Relaxed structures: Co(0001) on LaScO3(100) (orthorhombic perovskite structure)

The metal film is strained to fit the substrate, and the learned potential PET-MAD placed it. DFT then relaxed the substrate's upper half and the film's two nearest planes, with the rest of the film rigid.

The substrate's slab alone (24 La, 72 O and 24 Sc atoms), relaxed in r2SCAN+rVV10:
120
Lattice="-8.0714 0 0 0 -16.9937 0 0 0 29.1906" pbc="T T F"
O -7.952 -16.102 5.5
O -4.155 -16.102 5.501
O -7.952 -10.438 5.5
O -4.155 -10.438 5.501
O -7.952 -4.773 5.5
O -4.155 -4.773 5.501
O -6.054 -13.656 6.114
O -6.054 -7.992 6.114
O -6.054 -2.327 6.114
La -2.018 -16.884 6.211
La -2.018 -11.22 6.211
La -2.018 -5.555 6.211
Sc -7.97 -14.326 6.434
Sc -4.138 -14.326 6.433
Sc -7.97 -8.661 6.434
Sc -4.138 -8.661 6.433
Sc -7.97 -2.997 6.434
Sc -4.138 -2.997 6.433
O -2.018 -14.537 6.499
La -6.055 -11.359 6.536
O -2.018 -8.872 6.499
La -6.055 -5.694 6.536
O -2.018 -3.208 6.499
La -6.055 -0.03 6.536
O -3.653 -12.528 7.526
O -0.382 -12.528 7.526
O -3.653 -6.863 7.526
O -0.382 -6.863 7.526
O -3.653 -1.199 7.526
O -0.382 -1.199 7.526
O -7.659 -15.276 8.153
O -4.447 -15.275 8.154
O -7.659 -9.612 8.153
O -4.447 -9.61 8.154
O -7.659 -3.947 8.153
O -4.447 -3.946 8.154
La -2.019 -14.06 8.971
La -2.019 -8.396 8.971
La -2.019 -2.731 8.971
O -6.054 -11.895 9.076
O -6.054 -6.23 9.076
O -6.054 -0.566 9.076
Sc -8.049 -11.358 9.234
Sc -4.059 -11.358 9.233
Sc -8.049 -5.694 9.234
Sc -4.059 -5.694 9.233
Sc -8.049 -0.029 9.234
Sc -4.059 -0.029 9.233
O -2.018 -16.464 9.326
O -2.018 -10.8 9.326
O -2.018 -5.135 9.326
La -6.054 -14.22 9.602
La -6.054 -8.556 9.602
La -6.054 -2.891 9.602
O -3.618 -13.004 10.446
O -0.418 -13.004 10.446
O -3.618 -7.339 10.446
O -0.418 -7.339 10.446
O -3.618 -1.675 10.446
O -0.418 -1.675 10.446
O -7.654 -15.836 10.974
O -4.453 -15.836 10.974
O -7.654 -10.171 10.974
O -4.453 -10.171 10.974
O -7.654 -4.507 10.974
O -4.453 -4.507 10.974
La -2.019 -11.388 11.819
La -2.019 -5.723 11.819
La -2.019 -0.059 11.819
O -6.054 -13.632 12.096
O -6.054 -7.968 12.096
O -6.054 -2.303 12.096
Sc -4.013 -14.191 12.186
Sc -0.024 -14.191 12.186
Sc -4.013 -8.526 12.186
Sc -0.024 -8.526 12.186
Sc -4.013 -2.861 12.186
Sc -0.024 -2.862 12.186
O -2.019 -14.727 12.344
O -2.019 -9.062 12.344
O -2.019 -3.398 12.344
La -6.053 -16.892 12.449
La -6.053 -11.228 12.449
La -6.053 -5.563 12.449
O -3.626 -12.443 13.266
O -0.414 -12.445 13.267
O -3.626 -6.778 13.266
O -0.414 -6.78 13.267
O -3.626 -1.114 13.266
O -0.414 -1.115 13.267
O -7.69 -15.361 13.892
O -4.419 -15.361 13.892
O -7.69 -9.697 13.892
O -4.419 -9.696 13.892
O -7.69 -4.032 13.892
O -4.419 -4.032 13.892
La -2.018 -14.191 14.883
O -6.054 -11.704 14.921
La -2.018 -8.527 14.883
O -6.054 -6.039 14.921
La -2.018 -2.862 14.883
O -6.054 -0.374 14.921
Sc -3.935 -11.494 14.986
Sc -0.102 -11.494 14.986
Sc -3.935 -5.83 14.986
Sc -0.102 -5.83 14.986
Sc -3.935 -0.165 14.986
Sc -0.102 -0.165 14.986
La -6.054 -14.052 15.206
La -6.054 -8.388 15.206
La -6.054 -2.723 15.206
O -2.018 -16.489 15.306
O -2.018 -10.824 15.306
O -2.018 -5.16 15.306
O -3.917 -13.271 15.918
O -0.119 -13.271 15.918
O -3.917 -7.606 15.918
O -0.119 -7.606 15.918
O -3.917 -1.942 15.918
O -0.119 -1.942 15.918

The strained film alone (112 Co atoms), relaxed in r2SCAN+rVV10:
112
Lattice="-8.0714 0 0 0 -16.9937 0 0 0 29.1906" pbc="T T F"
Co -4.281 -16.482 18.167
Co -0.245 -16.482 18.167
Co -6.299 -15.268 18.167
Co -2.263 -15.268 18.167
Co -4.281 -14.054 18.167
Co -0.245 -14.054 18.167
Co -6.299 -12.84 18.167
Co -2.263 -12.84 18.167
Co -4.281 -11.627 18.167
Co -0.245 -11.627 18.167
Co -6.299 -10.413 18.167
Co -2.263 -10.413 18.167
Co -4.281 -9.199 18.167
Co -0.245 -9.199 18.167
Co -6.299 -7.985 18.167
Co -2.263 -7.985 18.167
Co -4.281 -6.771 18.167
Co -0.245 -6.771 18.167
Co -6.299 -5.557 18.167
Co -2.263 -5.557 18.167
Co -4.281 -4.344 18.168
Co -0.245 -4.344 18.167
Co -6.299 -3.13 18.167
Co -2.263 -3.13 18.167
Co -4.281 -1.916 18.167
Co -0.245 -1.916 18.167
Co -6.299 -0.702 18.167
Co -2.263 -0.702 18.167
Co -5.662 -16.482 20.137
Co -1.627 -16.482 20.137
Co -7.68 -15.269 20.137
Co -3.645 -15.269 20.137
Co -5.662 -14.055 20.137
Co -1.627 -14.055 20.137
Co -7.68 -12.841 20.137
Co -3.645 -12.841 20.137
Co -5.662 -11.627 20.137
Co -1.627 -11.627 20.137
Co -7.68 -10.413 20.137
Co -3.645 -10.413 20.137
Co -5.662 -9.199 20.137
Co -1.627 -9.199 20.137
Co -7.68 -7.986 20.137
Co -3.645 -7.986 20.137
Co -5.662 -6.772 20.137
Co -1.627 -6.772 20.137
Co -7.68 -5.558 20.137
Co -3.645 -5.558 20.137
Co -5.662 -4.344 20.137
Co -1.627 -4.344 20.137
Co -7.68 -3.13 20.137
Co -3.645 -3.13 20.137
Co -5.662 -1.916 20.137
Co -1.627 -1.916 20.137
Co -7.68 -0.703 20.137
Co -3.645 -0.703 20.137
Co -4.277 -16.485 22.222
Co -0.241 -16.485 22.222
Co -6.294 -15.271 22.222
Co -2.259 -15.271 22.222
Co -4.277 -14.057 22.222
Co -0.241 -14.057 22.222
Co -6.294 -12.843 22.222
Co -2.259 -12.843 22.222
Co -4.277 -11.629 22.222
Co -0.241 -11.629 22.222
Co -6.294 -10.415 22.222
Co -2.259 -10.415 22.222
Co -4.277 -9.201 22.222
Co -0.241 -9.201 22.222
Co -6.294 -7.988 22.222
Co -2.259 -7.988 22.222
Co -4.277 -6.774 22.222
Co -0.241 -6.774 22.222
Co -6.294 -5.56 22.222
Co -2.259 -5.56 22.222
Co -4.277 -4.346 22.222
Co -0.241 -4.346 22.222
Co -6.294 -3.132 22.222
Co -2.259 -3.132 22.222
Co -4.277 -1.918 22.222
Co -0.241 -1.918 22.222
Co -6.294 -0.705 22.222
Co -2.259 -0.705 22.222
Co -5.622 -16.485 24.226
Co -1.586 -16.485 24.226
Co -7.64 -15.271 24.226
Co -3.604 -15.271 24.226
Co -5.622 -14.057 24.226
Co -1.586 -14.057 24.226
Co -7.64 -12.843 24.226
Co -3.604 -12.843 24.226
Co -5.622 -11.629 24.226
Co -1.586 -11.629 24.226
Co -7.64 -10.415 24.226
Co -3.604 -10.415 24.226
Co -5.622 -9.201 24.226
Co -1.586 -9.201 24.226
Co -7.64 -7.988 24.226
Co -3.604 -7.988 24.226
Co -5.622 -6.774 24.226
Co -1.586 -6.774 24.226
Co -7.64 -5.56 24.226
Co -3.604 -5.56 24.226
Co -5.622 -4.346 24.226
Co -1.586 -4.346 24.226
Co -7.64 -3.132 24.226
Co -3.604 -3.132 24.226
Co -5.622 -1.918 24.226
Co -1.586 -1.918 24.226
Co -7.64 -0.705 24.226
Co -3.604 -0.705 24.226
